Relaxed structures from a DFT study of tricarbonyl(2,3-dimethylbutadiene)ruthenium adsorbed on bare β-Mo2N(001)

They can include metastable forms and reference structures, such as a clean host or a free molecule. Learned potentials proposed many of the starting structures, and made any amorphous part.

A slab (C9H10Mo64N32O3Ru), relaxed in r2SCAN+rVV10 with the first 48 atoms held:
119
Lattice="12.0144 0 0 0 12.0144 0 0 0 27" pbc="T T F"
Mo 3.004 0 5
Mo 9.011 0 5
Mo 0 3.004 5
Mo 6.007 3.004 5
Mo 3.004 6.007 5
Mo 9.011 6.007 5
Mo 0 9.011 5
Mo 6.007 9.011 5
N 4.505 1.502 5.111
N 10.513 1.502 5.111
N 1.502 4.505 5.111
N 7.509 4.505 5.111
N 4.505 7.509 5.111
N 10.513 7.509 5.111
N 1.502 10.513 5.111
N 7.509 10.513 5.111
Mo 0 0 5.221
Mo 6.007 0 5.221
Mo 3.004 3.004 5.221
Mo 9.011 3.004 5.221
Mo 0 6.007 5.221
Mo 6.007 6.007 5.221
Mo 3.004 9.011 5.221
Mo 9.011 9.011 5.221
Mo 1.502 1.502 6.975
Mo 7.509 1.502 6.975
Mo 4.505 4.505 6.975
Mo 10.513 4.505 6.975
Mo 1.502 7.509 6.975
Mo 7.509 7.509 6.975
Mo 4.505 10.513 6.975
Mo 10.513 10.513 6.975
N 3.004 0 7.085
N 9.011 0 7.085
N 0 3.004 7.085
N 6.007 3.004 7.085
N 3.004 6.007 7.085
N 9.011 6.007 7.085
N 0 9.011 7.085
N 6.007 9.011 7.085
Mo 4.505 1.502 7.196
Mo 10.513 1.502 7.196
Mo 1.502 4.505 7.196
Mo 7.509 4.505 7.196
Mo 4.505 7.509 7.196
Mo 10.513 7.509 7.196
Mo 1.502 10.513 7.196
Mo 7.509 10.513 7.196
Mo 2.99 3.015 8.893
N 1.493 1.516 9.07
N 7.517 1.501 9.08
Mo 9.016 3.015 9.132
N 4.494 4.511 9.089
N 10.505 4.528 9.055
N 1.481 7.518 9.063
N 7.505 7.493 9.085
N 4.511 10.508 9.086
N 10.53 10.519 9.084
Mo 0.038 0.01 9.232
Mo 6.099 3.106 9.23
Mo 5.986 5.974 9.239
Mo 11.975 6.042 9.173
Mo 3.003 9.012 9.17
Mo 9.026 8.998 9.164
Mo 2.909 11.93 9.232
Mo 6.056 11.971 9.221
Mo 9.015 0 9.298
Mo 11.988 3.002 9.285
Mo 3.013 6.05 9.292
Mo 9.039 6.039 9.304
Mo 6.006 8.998 9.3
Mo 11.986 8.986 9.307
N 2.947 3.039 10.891
Mo 1.518 4.508 10.912
Mo 4.457 1.549 11.011
Mo 10.538 1.519 10.979
Mo 7.485 4.38 11.031
Mo 10.574 4.522 11.039
Mo 1.496 7.467 11.046
Mo 4.495 7.49 10.994
Mo 10.497 7.53 10.984
Mo 7.52 10.496 10.986
Mo 1.616 10.557 11.041
Mo 1.518 1.341 11.122
Mo 7.389 1.515 11.094
Mo 4.663 4.444 11.147
Mo 7.5 7.505 11.068
Mo 10.49 10.518 11.067
Mo 4.44 10.606 11.104
N 9.092 2.988 11.242
N 3.011 8.94 11.308
N 6.047 6.045 11.428
N 11.994 6.041 11.361
N 9.009 8.995 11.382
N 6.044 11.941 11.371
N 11.958 11.958 11.421
C 3.068 0.645 12.382
C 5.5 2.915 12.353
O 6.817 2.887 12.624
O 3.129 11.327 12.63
O 1.748 4.327 13.188
C 2.633 3.539 13.358
Ru 3.956 2.287 13.637
H 5.413 11.773 14.058
C 5.324 0.733 14.523
H 6.26 1.255 14.678
H 3.429 10.983 15.062
H 5.936 3.081 15.308
C 4.21 0.933 15.383
C 4.87 3.273 15.353
H 4.61 4.306 15.556
H 2.248 0.084 15.75
C 3.96 2.272 15.823
C 3.299 11.814 15.752
H 1.899 2.053 16.462
H 2.554 3.688 16.593
C 2.792 2.63 16.694
H 3.55 11.465 16.759
H 3.044 2.446 17.744

A slab (C9H10Mo64N32O3Ru), relaxed in r2SCAN+rVV10 with the first 48 atoms held:
119
Lattice="12.0144 0 0 0 12.0144 0 0 0 27" pbc="T T F"
Mo 3.004 0 5
Mo 9.011 0 5
Mo 0 3.004 5
Mo 6.007 3.004 5
Mo 3.004 6.007 5
Mo 9.011 6.007 5
Mo 0 9.011 5
Mo 6.007 9.011 5
N 4.505 1.502 5.111
N 10.513 1.502 5.111
N 1.502 4.505 5.111
N 7.509 4.505 5.111
N 4.505 7.509 5.111
N 10.513 7.509 5.111
N 1.502 10.513 5.111
N 7.509 10.513 5.111
Mo 0 0 5.221
Mo 6.007 0 5.221
Mo 3.004 3.004 5.221
Mo 9.011 3.004 5.221
Mo 0 6.007 5.221
Mo 6.007 6.007 5.221
Mo 3.004 9.011 5.221
Mo 9.011 9.011 5.221
Mo 1.502 1.502 6.975
Mo 7.509 1.502 6.975
Mo 4.505 4.505 6.975
Mo 10.513 4.505 6.975
Mo 1.502 7.509 6.975
Mo 7.509 7.509 6.975
Mo 4.505 10.513 6.975
Mo 10.513 10.513 6.975
N 3.004 0 7.085
N 9.011 0 7.085
N 0 3.004 7.085
N 6.007 3.004 7.085
N 3.004 6.007 7.085
N 9.011 6.007 7.085
N 0 9.011 7.085
N 6.007 9.011 7.085
Mo 4.505 1.502 7.196
Mo 10.513 1.502 7.196
Mo 1.502 4.505 7.196
Mo 7.509 4.505 7.196
Mo 4.505 7.509 7.196
Mo 10.513 7.509 7.196
Mo 1.502 10.513 7.196
Mo 7.509 10.513 7.196
Mo 6.011 6.008 9.026
Mo 12.012 5.984 8.983
Mo 8.969 9.031 9.043
N 1.5 1.505 9.096
N 7.519 1.508 9.087
N 4.509 4.495 9.06
N 10.514 4.502 9.056
N 1.498 7.497 9.063
N 7.496 7.502 9.123
N 4.499 10.507 9.09
N 10.513 10.511 9.054
Mo 5.997 0.007 9.186
Mo 12.008 0.003 9.19
Mo 3.031 2.995 9.196
Mo 9.029 3.032 9.224
Mo 2.979 8.998 9.216
Mo 3.007 0.003 9.313
Mo 9.014 -0.001 9.297
Mo 5.985 2.972 9.297
Mo 11.988 2.998 9.305
Mo 8.957 5.942 9.257
Mo 3.014 6.048 9.302
Mo 6.02 8.996 9.328
Mo 0.09 9.082 9.256
Mo 1.518 4.506 10.91
Mo 10.604 7.551 10.942
Mo 4.501 1.498 10.964
Mo 10.504 1.487 10.972
Mo 7.474 4.509 11.023
N 0.053 5.925 11.02
Mo 4.508 7.5 10.963
Mo 7.511 10.514 10.952
Mo 10.582 10.512 11.039
Mo 1.51 10.558 10.966
Mo 7.483 1.424 11.065
Mo 1.475 1.533 11.079
Mo 4.399 4.452 11.051
Mo 10.388 4.473 11.119
N 5.899 5.997 11.077
Mo 1.537 7.647 11.109
Mo 4.544 10.502 11.067
N 8.988 9.094 11.152
Mo 7.749 7.332 11.278
N 0.01 0.012 11.39
N 8.95 2.914 11.372
N 2.982 2.951 11.413
N 3.039 9.081 11.401
N 5.975 12.01 11.398
C 7.831 6.033 12.785
C 11.505 7.644 12.751
H 11.136 3.851 13.011
O 7.331 4.93 13.12
O 0.65 7.778 13.164
H 1.045 5.102 13.541
Ru 9.77 6.717 13.532
C 10.431 4.519 13.565
H 9.551 3.968 13.888
C 9.242 8.432 13.996
O 8.948 9.502 14.318
C 11.165 5.301 14.537
C 0.645 5.238 14.553
H 1.114 6.125 14.97
H 0.95 4.368 15.144
H 8.524 4.965 15.201
C 8.994 5.919 15.409
C 10.416 6.03 15.507
H 8.405 6.578 16.037
H 11.935 7.449 16.113
C 11.077 6.916 16.521
H 10.366 7.649 16.9
H 11.424 6.321 17.372

A slab (C9H10Mo64N32O3Ru), relaxed in r2SCAN+rVV10 with the first 48 atoms held:
119
Lattice="12.0144 0 0 0 12.0144 0 0 0 27" pbc="T T F"
Mo 3.004 0 5
Mo 9.011 0 5
Mo 0 3.004 5
Mo 6.007 3.004 5
Mo 3.004 6.007 5
Mo 9.011 6.007 5
Mo 0 9.011 5
Mo 6.007 9.011 5
N 4.505 1.502 5.111
N 10.513 1.502 5.111
N 1.502 4.505 5.111
N 7.509 4.505 5.111
N 4.505 7.509 5.111
N 10.513 7.509 5.111
N 1.502 10.513 5.111
N 7.509 10.513 5.111
Mo 0 0 5.221
Mo 6.007 0 5.221
Mo 3.004 3.004 5.221
Mo 9.011 3.004 5.221
Mo 0 6.007 5.221
Mo 6.007 6.007 5.221
Mo 3.004 9.011 5.221
Mo 9.011 9.011 5.221
Mo 1.502 1.502 6.975
Mo 7.509 1.502 6.975
Mo 4.505 4.505 6.975
Mo 10.513 4.505 6.975
Mo 1.502 7.509 6.975
Mo 7.509 7.509 6.975
Mo 4.505 10.513 6.975
Mo 10.513 10.513 6.975
N 3.004 0 7.085
N 9.011 0 7.085
N 0 3.004 7.085
N 6.007 3.004 7.085
N 3.004 6.007 7.085
N 9.011 6.007 7.085
N 0 9.011 7.085
N 6.007 9.011 7.085
Mo 4.505 1.502 7.196
Mo 10.513 1.502 7.196
Mo 1.502 4.505 7.196
Mo 7.509 4.505 7.196
Mo 4.505 7.509 7.196
Mo 10.513 7.509 7.196
Mo 1.502 10.513 7.196
Mo 7.509 10.513 7.196
Mo 6.002 12.01 8.927
N 7.489 1.488 9.038
N 10.499 10.5 9.049
Mo 11.988 11.989 9.047
N 1.485 1.492 9.089
N 4.499 4.493 9.097
N 10.499 4.499 9.08
N 1.511 7.514 9.086
N 7.519 7.499 9.069
N 4.511 10.515 9.102
Mo 2.985 2.996 9.209
Mo 8.976 2.995 9.188
Mo 0 6.015 9.166
Mo 6.007 5.998 9.184
Mo 3.036 9.03 9.23
Mo 9.045 8.994 9.179
Mo 2.922 11.927 9.247
Mo 8.999 0.032 9.302
Mo 0.01 3.01 9.295
Mo 6.077 3.056 9.287
Mo 3.007 6.001 9.319
Mo 9.012 6.006 9.301
Mo 5.991 8.963 9.3
Mo 11.981 8.979 9.288
Mo 10.505 1.493 10.937
Mo 7.469 10.46 10.933
N 6.108 11.97 10.931
Mo 1.495 4.533 10.982
Mo 7.51 4.532 10.967
Mo 4.524 7.503 10.993
Mo 7.491 7.517 11.046
Mo 10.534 7.491 10.97
Mo 10.425 10.471 11.034
Mo 1.481 10.643 10.991
N 11.903 0.008 11.124
Mo 1.647 1.566 11.089
Mo 7.577 1.68 11.093
Mo 4.526 4.505 11.082
Mo 10.573 4.522 11.06
Mo 1.496 7.541 11.068
Mo 4.343 10.548 11.187
Mo 4.644 1.427 11.274
N 3.01 3.11 11.389
N 9.084 3.1 11.371
N 0.022 6.035 11.388
N 6.023 6.005 11.388
N 2.983 8.945 11.414
N 9.013 8.938 11.355
C 3.289 11.978 12.338
O 1.976 0.062 12.557
C 5.905 1.512 12.929
O 7.105 1.736 13.186
O 7.148 10.406 13.169
C 6.065 10.902 13.318
Ru 4.682 0.065 13.755
H 3.445 2.579 14.438
C 3.468 1.563 14.82
H 2.491 1.132 15.006
C 3.751 10.948 15.396
H 2.7 11.213 15.413
H 5.504 3.137 15.469
H 3.949 9.887 15.488
C 4.595 1.21 15.638
C 4.742 11.837 15.939
H 6.622 1.887 16.013
C 5.593 2.238 16.079
H 6.073 10.253 16.483
H 6.832 11.849 16.518
C 5.909 11.306 16.716
H 5.397 2.522 17.119
H 5.702 11.378 17.789

A slab (C9H10Mo64N32O3Ru), relaxed in r2SCAN+rVV10 with the first 48 atoms held:
119
Lattice="12.0144 0 0 0 12.0144 0 0 0 27" pbc="T T F"
Mo 3.004 0 5
Mo 9.011 0 5
Mo 0 3.004 5
Mo 6.007 3.004 5
Mo 3.004 6.007 5
Mo 9.011 6.007 5
Mo 0 9.011 5
Mo 6.007 9.011 5
N 4.505 1.502 5.111
N 10.513 1.502 5.111
N 1.502 4.505 5.111
N 7.509 4.505 5.111
N 4.505 7.509 5.111
N 10.513 7.509 5.111
N 1.502 10.513 5.111
N 7.509 10.513 5.111
Mo 0 0 5.221
Mo 6.007 0 5.221
Mo 3.004 3.004 5.221
Mo 9.011 3.004 5.221
Mo 0 6.007 5.221
Mo 6.007 6.007 5.221
Mo 3.004 9.011 5.221
Mo 9.011 9.011 5.221
Mo 1.502 1.502 6.975
Mo 7.509 1.502 6.975
Mo 4.505 4.505 6.975
Mo 10.513 4.505 6.975
Mo 1.502 7.509 6.975
Mo 7.509 7.509 6.975
Mo 4.505 10.513 6.975
Mo 10.513 10.513 6.975
N 3.004 0 7.085
N 9.011 0 7.085
N 0 3.004 7.085
N 6.007 3.004 7.085
N 3.004 6.007 7.085
N 9.011 6.007 7.085
N 0 9.011 7.085
N 6.007 9.011 7.085
Mo 4.505 1.502 7.196
Mo 10.513 1.502 7.196
Mo 1.502 4.505 7.196
Mo 7.509 4.505 7.196
Mo 4.505 7.509 7.196
Mo 10.513 7.509 7.196
Mo 1.502 10.513 7.196
Mo 7.509 10.513 7.196
N 10.485 4.523 9.034
N 1.508 1.511 9.127
N 7.529 1.505 9.061
Mo 9.013 3.027 9.126
Mo 2.982 3.05 9.127
N 4.501 4.524 9.061
N 1.487 7.512 9.059
N 7.508 7.502 9.079
N 4.53 10.503 9.059
N 10.531 10.521 9.082
Mo 0.043 0.002 9.244
Mo 6.109 3.108 9.226
Mo 5.982 5.989 9.217
Mo 11.966 6.018 9.15
Mo 3.017 9.018 9.165
Mo 9.012 9.008 9.166
Mo 2.909 11.93 9.23
Mo 6.08 11.97 9.162
Mo 12.006 3.017 9.27
Mo 9.032 6.03 9.3
Mo 3.058 6.084 9.265
Mo 5.994 8.986 9.302
Mo 12.001 9.002 9.299
Mo 9.016 12.011 9.292
Mo 4.515 1.469 10.87
Mo 10.548 1.527 10.963
Mo 7.461 4.401 11.032
Mo 1.382 4.486 10.993
Mo 1.53 7.497 11.033
Mo 4.497 7.467 10.994
Mo 10.478 7.55 10.965
Mo 7.517 10.508 10.96
Mo 1.582 10.56 11.025
Mo 7.362 1.511 11.075
Mo 4.635 4.414 11.114
Mo 10.688 4.491 11.075
Mo 7.534 7.49 11.059
Mo 10.475 10.486 11.063
Mo 4.372 10.562 11.08
Mo 1.47 1.426 11.228
N 9.048 3.001 11.194
N 2.896 3.1 11.249
N 11.982 6.152 11.297
N 3.007 8.94 11.316
N 6.027 11.913 11.312
N 6.036 6.039 11.394
N 8.982 9.005 11.397
N 11.957 11.923 11.396
C 3.147 0.541 12.316
C 5.415 2.904 12.385
O 6.724 2.81 12.649
O 3.133 11.28 12.686
C 0.247 3.896 12.851
H 10.353 2.03 12.965
H 11.174 4.181 13.054
Ru 3.74 2.215 13.265
C 0.472 2.497 13.323
H 0.751 4.662 13.459
C 11.198 1.753 13.637
H 11.288 0.672 13.684
C 1.505 2.286 14.327
H 2.322 4.302 14.364
H 1.325 0.133 14.567
C 4.634 1.434 14.636
H 10.783 2.096 14.597
C 2.438 3.28 14.706
C 1.42 1.037 15.169
O 5.227 0.906 15.478
H 2.893 3.178 15.683
H 2.299 0.929 15.8
H 0.541 1.095 15.822

A slab (C9H10Mo64N32O3Ru), relaxed in r2SCAN+rVV10 with the first 48 atoms held:
119
Lattice="12.0144 0 0 0 12.0144 0 0 0 27" pbc="T T F"
Mo 3.004 0 5
Mo 9.011 0 5
Mo 0 3.004 5
Mo 6.007 3.004 5
Mo 3.004 6.007 5
Mo 9.011 6.007 5
Mo 0 9.011 5
Mo 6.007 9.011 5
N 4.505 1.502 5.111
N 10.513 1.502 5.111
N 1.502 4.505 5.111
N 7.509 4.505 5.111
N 4.505 7.509 5.111
N 10.513 7.509 5.111
N 1.502 10.513 5.111
N 7.509 10.513 5.111
Mo 0 0 5.221
Mo 6.007 0 5.221
Mo 3.004 3.004 5.221
Mo 9.011 3.004 5.221
Mo 0 6.007 5.221
Mo 6.007 6.007 5.221
Mo 3.004 9.011 5.221
Mo 9.011 9.011 5.221
Mo 1.502 1.502 6.975
Mo 7.509 1.502 6.975
Mo 4.505 4.505 6.975
Mo 10.513 4.505 6.975
Mo 1.502 7.509 6.975
Mo 7.509 7.509 6.975
Mo 4.505 10.513 6.975
Mo 10.513 10.513 6.975
N 3.004 0 7.085
N 9.011 0 7.085
N 0 3.004 7.085
N 6.007 3.004 7.085
N 3.004 6.007 7.085
N 9.011 6.007 7.085
N 0 9.011 7.085
N 6.007 9.011 7.085
Mo 4.505 1.502 7.196
Mo 10.513 1.502 7.196
Mo 1.502 4.505 7.196
Mo 7.509 4.505 7.196
Mo 4.505 7.509 7.196
Mo 10.513 7.509 7.196
Mo 1.502 10.513 7.196
Mo 7.509 10.513 7.196
Mo 11.959 0.057 9.063
N 1.478 1.513 9.058
N 7.508 1.488 9.07
N 4.526 4.475 9.078
N 10.507 4.516 9.087
N 1.513 7.488 9.063
N 7.525 7.504 9.08
Mo 3.017 9.001 9.051
N 4.497 10.52 9.084
N 10.513 10.515 9.061
Mo 3.124 0.08 9.219
Mo 2.986 2.984 9.195
Mo 8.996 3.016 9.171
Mo 0.017 6.017 9.208
Mo 6.044 5.971 9.18
Mo 11.899 8.887 9.216
Mo 9.018 9.036 9.212
Mo 6.002 12 9.204
Mo 0.018 3.021 9.297
Mo 6.048 3.008 9.309
Mo 3.015 5.954 9.283
Mo 8.992 5.982 9.313
Mo 5.997 8.979 9.279
Mo 9.017 12.007 9.289
Mo 4.546 7.47 10.941
Mo 1.407 10.573 10.905
Mo 4.463 1.454 11.013
Mo 10.532 1.489 10.953
Mo 1.51 4.53 10.988
Mo 7.54 4.484 10.977
Mo 10.569 7.573 11.027
Mo 7.474 10.489 11.016
Mo 1.71 1.504 11.075
Mo 7.62 1.522 11.059
Mo 4.543 4.521 11.054
Mo 10.549 4.477 11.069
Mo 7.453 7.487 11.055
Mo 1.381 7.566 11.091
N 3.12 8.868 11.136
Mo 10.503 10.357 11.089
N 11.966 0.054 11.188
N 6.091 0.14 11.318
Mo 4.657 10.435 11.288
N 9.053 3.033 11.392
N 3.046 3.1 11.361
N 6.05 5.954 11.401
N 11.998 5.969 11.401
N 8.92 8.963 11.357
C 2.84 11.399 12.218
C 0.575 9.13 12.276
O 2.908 0.63 12.658
O 11.326 9.131 12.699
C 5.634 9.986 12.934
Ru 2.465 9.528 13.087
H 3.725 6.991 13.92
O 6.307 9.83 13.882
H 1.532 6.228 14.216
C 3.502 7.982 14.309
H 0.195 7.349 14.508
C 1.191 7.057 14.839
C 2.179 8.186 14.79
H 4.348 8.491 14.755
C 2.792 10.533 14.954
H 2.473 11.566 15.033
H 11.66 9.281 15.143
C 1.8 9.532 15.141
H 3.832 10.363 15.214
H 0.211 10.932 15.398
C 0.422 9.883 15.61
H 1.109 6.691 15.867
H 0.361 9.745 16.694

A slab (C9H10Mo64N32O3Ru), relaxed in rev-vdW-DF2 with the first 48 atoms held:
119
Lattice="12.0456 0 0 0 12.0456 0 0 0 27.0702" pbc="T T F"
Mo 3.012 0 5.013
Mo 9.034 0 5.013
Mo 0 3.012 5.013
Mo 6.023 3.012 5.013
Mo 3.012 6.023 5.013
Mo 9.034 6.023 5.013
Mo 0 9.034 5.013
Mo 6.023 9.034 5.013
N 4.517 1.506 5.124
N 10.54 1.506 5.124
N 1.506 4.517 5.124
N 7.529 4.517 5.124
N 4.517 7.529 5.124
N 10.54 7.529 5.124
N 1.506 10.54 5.124
N 7.529 10.54 5.124
Mo 0 0 5.235
Mo 6.023 0 5.235
Mo 3.012 3.012 5.235
Mo 9.034 3.012 5.235
Mo 0 6.023 5.235
Mo 6.023 6.023 5.235
Mo 3.012 9.034 5.235
Mo 9.034 9.034 5.235
Mo 1.506 1.506 6.993
Mo 7.529 1.506 6.993
Mo 4.517 4.517 6.993
Mo 10.54 4.517 6.993
Mo 1.506 7.529 6.993
Mo 7.529 7.529 6.993
Mo 4.517 10.54 6.993
Mo 10.54 10.54 6.993
N 3.012 0 7.103
N 9.034 0 7.103
N 0 3.012 7.103
N 6.023 3.012 7.103
N 3.012 6.023 7.103
N 9.034 6.023 7.103
N 0 9.034 7.103
N 6.023 9.034 7.103
Mo 4.517 1.506 7.215
Mo 10.54 1.506 7.215
Mo 1.506 4.517 7.215
Mo 7.529 4.517 7.215
Mo 4.517 7.529 7.215
Mo 10.54 7.529 7.215
Mo 1.506 10.54 7.215
Mo 7.529 10.54 7.215
N 1.51 1.513 9.143
N 7.544 1.505 9.082
N 4.512 4.53 9.089
N 10.516 4.534 9.064
N 1.494 7.534 9.081
N 7.527 7.521 9.104
N 4.537 10.529 9.082
N 10.555 10.545 9.104
Mo 9.034 3.032 9.18
Mo 2.982 3.055 9.194
Mo 6.114 3.109 9.247
Mo 6.003 6.005 9.235
Mo 12.002 6.038 9.17
Mo 3.023 9.042 9.19
Mo 9.035 9.034 9.192
Mo 6.086 12 9.176
Mo 0.037 -0.001 9.255
Mo 12.034 3.023 9.285
Mo 9.051 6.043 9.318
Mo 3.062 6.096 9.281
Mo 6.014 9.015 9.322
Mo 12.032 9.026 9.316
Mo 2.924 11.97 9.251
Mo 9.041 12.043 9.31
Mo 4.542 1.471 10.914
Mo 10.583 1.52 11
Mo 1.377 4.509 11.032
Mo 4.509 7.486 11.031
Mo 10.506 7.566 11.004
Mo 7.538 10.537 11.002
Mo 7.418 1.548 11.107
Mo 4.624 4.426 11.15
Mo 7.473 4.422 11.076
Mo 10.691 4.485 11.11
Mo 1.529 7.521 11.065
Mo 7.55 7.523 11.093
Mo 10.508 10.513 11.093
Mo 1.585 10.586 11.063
Mo 4.397 10.592 11.111
Mo 1.506 1.466 11.259
N 9.077 3.01 11.259
N 2.9 3.135 11.326
N 12.002 6.156 11.314
N 3.021 8.966 11.334
N 6.061 11.967 11.319
N 6.049 6.053 11.407
N 9.012 9.034 11.417
N 12.01 11.972 11.397
C 3.161 0.546 12.346
C 5.436 2.918 12.413
O 6.749 2.846 12.69
O 3.133 11.308 12.712
C 0.215 3.893 12.877
H 10.388 1.981 13.007
H 11.173 4.18 13.112
Ru 3.746 2.236 13.301
C 0.479 2.501 13.357
H 0.747 4.681 13.451
H 11.371 0.638 13.726
C 11.254 1.726 13.678
C 1.529 2.317 14.365
H 2.325 4.357 14.361
H 10.83 2.063 14.646
H 1.364 0.157 14.669
C 4.642 1.472 14.698
C 2.449 3.336 14.727
C 1.445 1.089 15.247
O 5.24 0.955 15.555
H 2.907 3.264 15.714
H 2.325 1.007 15.895
H 0.555 1.157 15.896

A slab (C9H10Mo64N32O3Ru), relaxed in vdW-DF2 with the first 48 atoms held:
119
Lattice="12.3616 0 0 0 12.3616 0 0 0 27.7803" pbc="T T F"
Mo 3.091 0 5.144
Mo 9.271 0 5.144
Mo 0 3.091 5.144
Mo 6.181 3.091 5.144
Mo 3.091 6.181 5.144
Mo 9.271 6.181 5.144
Mo 0 9.271 5.144
Mo 6.181 9.271 5.144
N 4.635 1.545 5.259
N 10.817 1.545 5.259
N 1.545 4.635 5.259
N 7.726 4.635 5.259
N 4.635 7.726 5.259
N 10.817 7.726 5.259
N 1.545 10.817 5.259
N 7.726 10.817 5.259
Mo 0 0 5.372
Mo 6.181 0 5.372
Mo 3.091 3.091 5.372
Mo 9.271 3.091 5.372
Mo 0 6.181 5.372
Mo 6.181 6.181 5.372
Mo 3.091 9.271 5.372
Mo 9.271 9.271 5.372
Mo 1.545 1.545 7.177
Mo 7.726 1.545 7.177
Mo 4.635 4.635 7.177
Mo 10.817 4.635 7.177
Mo 1.545 7.726 7.177
Mo 7.726 7.726 7.177
Mo 4.635 10.817 7.177
Mo 10.817 10.817 7.177
N 3.091 0 7.29
N 9.271 0 7.29
N 0 3.091 7.29
N 6.181 3.091 7.29
N 3.091 6.181 7.29
N 9.271 6.181 7.29
N 0 9.271 7.29
N 6.181 9.271 7.29
Mo 4.635 1.545 7.404
Mo 10.817 1.545 7.404
Mo 1.545 4.635 7.404
Mo 7.726 4.635 7.404
Mo 4.635 7.726 7.404
Mo 10.817 7.726 7.404
Mo 1.545 10.817 7.404
Mo 7.726 10.817 7.404
N 4.628 4.647 9.34
N 10.79 4.651 9.325
N 1.522 7.717 9.334
N 7.75 1.544 9.355
N 1.543 1.561 9.351
Mo 9.282 3.122 9.367
Mo 12.302 6.194 9.435
N 7.723 7.711 9.356
Mo 3.086 9.272 9.43
Mo 9.266 9.274 9.438
N 4.652 10.801 9.354
N 10.831 10.82 9.361
Mo 0.022 0.007 9.497
Mo 3.063 3.155 9.452
Mo 6.289 3.193 9.525
Mo 6.154 6.161 9.49
Mo 2.99 12.267 9.527
Mo 6.244 12.319 9.465
Mo 9.281 0.009 9.607
Mo 12.347 3.082 9.578
Mo 3.136 6.24 9.587
Mo 9.295 6.211 9.616
Mo 6.173 9.251 9.605
Mo 12.343 9.257 9.604
Mo 4.6 1.538 11.214
Mo 10.833 1.587 11.299
Mo 4.612 7.685 11.336
Mo 10.775 7.783 11.313
Mo 7.733 10.808 11.312
Mo 7.535 1.523 11.429
Mo 7.705 4.535 11.354
Mo 1.441 4.63 11.35
Mo 11.035 4.646 11.434
Mo 1.596 7.695 11.372
Mo 7.749 7.721 11.398
Mo 1.631 10.843 11.361
Mo 10.795 10.816 11.402
Mo 4.555 10.892 11.434
Mo 1.598 1.358 11.452
N 9.32 3.093 11.495
Mo 4.796 4.547 11.466
N 12.334 6.367 11.629
N 3.103 9.214 11.63
N 2.937 3.218 11.65
N 6.223 6.223 11.715
N 9.247 9.285 11.72
N 6.188 12.261 11.683
N 12.309 12.306 11.729
C 3.193 0.636 12.768
C 5.545 3.018 12.828
O 6.853 2.847 13.059
O 3.283 11.687 13.058
C 0.086 4.265 13.549
H 11.376 4.599 13.575
H 10.733 2.291 13.686
Ru 3.844 2.362 13.732
H 0.686 5.133 13.831
H 11.812 1.059 14.387
C 0.285 3.085 14.359
C 11.491 2.1 14.461
H 2.535 4.668 14.605
C 1.438 2.868 15.145
C 2.61 3.711 15.113
C 4.691 1.561 15.184
H 10.956 2.204 15.413
H 1.326 0.744 15.678
H 3.163 3.782 16.043
O 5.252 1.035 16.06
C 1.423 1.723 16.156
H 2.338 1.712 16.745
H 0.579 1.829 16.846
